Relaxed structures: Cmc21 Al4CO4(110) on P63mc AlN(10-10)

1 cell of Al4CO4(110) on 3 of AlN(10-10), with [1-10] along [0001]; the film is strained by +2.5% and −3.0% in the plane and +0.3% along its normal. The learned potential PET-MAD placed the film on the substrate, for up to three pairs of terminations. DFT then relaxed up to 6 Å on each side of the interface, with the rest of the substrate held and the rest of the film rigid, and the same atoms of each slab alone.

The strained slab of Cmc21 Al4CO4(110) alone (32 Al, 8 C and 32 O atoms), relaxed in r2SCAN+rVV10:
72
Lattice="0 4.9718 0 -9.3047 0 0 0 0 33.6" pbc="T T F"
O -5.778 2.266 6.896
Al -6.684 3.442 7.742
Al -4.925 1.25 7.941
O -8.279 3.087 8.181
O -3.635 2.178 8.746
C -5.614 4.676 8.762
O -2.515 4.721 8.826
Al -2.159 1.33 9.291
Al -3.924 3.858 9.357
Al -8.683 2.967 9.854
Al -6.741 0.347 10.187
C -0.977 2.064 10.542
O -7.244 2.065 10.592
O -8.337 4.586 10.552
O -3.705 3.649 11.144
Al -0.087 0.666 11.552
O -5.874 0.358 11.747
Al -2.072 3.106 11.714
Al -6.729 1.817 12.347
O -1.243 4.566 12.311
Al -4.749 4.239 12.515
O -8.35 1.226 12.933
O -2.573 2.82 13.481
C -5.636 2.853 13.509
O -3.689 0.299 13.561
Al -2.062 4.535 13.898
Al -4.024 1.953 14.141
Al -8.688 1.112 14.697
Al -6.715 3.493 14.936
C -0.994 0.206 15.323
O -8.341 2.76 15.279
O -7.239 0.232 15.354
O -3.689 1.839 15.908
Al -0.104 3.785 16.318
Al -2.074 1.231 16.488
O -5.901 3.475 16.526
O -1.224 2.686 17.085
Al -6.745 4.941 17.116
Al -4.759 2.392 17.279
O -8.363 4.35 17.697
O -2.573 0.956 18.246
C -5.636 0.99 18.274
O -3.689 3.407 18.326
Al -2.062 2.672 18.663
Al -4.024 0.089 18.905
Al -8.688 4.22 19.461
Al -6.715 1.63 19.701
O -8.341 0.896 20.044
O -7.239 3.34 20.119
C -0.994 3.314 20.088
O -3.689 4.948 20.673
Al -0.098 1.932 21.091
O -5.885 1.614 21.28
Al -2.076 4.346 21.262
O -1.217 0.834 21.855
Al -6.725 3.07 21.887
Al -4.74 0.536 22.053
O -8.361 2.537 22.453
O -2.59 4.102 23.012
O -3.684 1.585 23.057
C -5.63 4.11 23.055
Al -2.087 0.847 23.419
Al -4.032 3.206 23.751
Al -8.583 2.325 24.239
Al -6.804 4.846 24.314
O -7.17 1.462 24.749
C -0.963 1.498 24.834
O -8.287 4.004 24.844
O -3.614 3.091 25.419
Al -0.262 4.93 25.662
Al -2.017 2.73 25.856
O -1.109 3.903 26.703
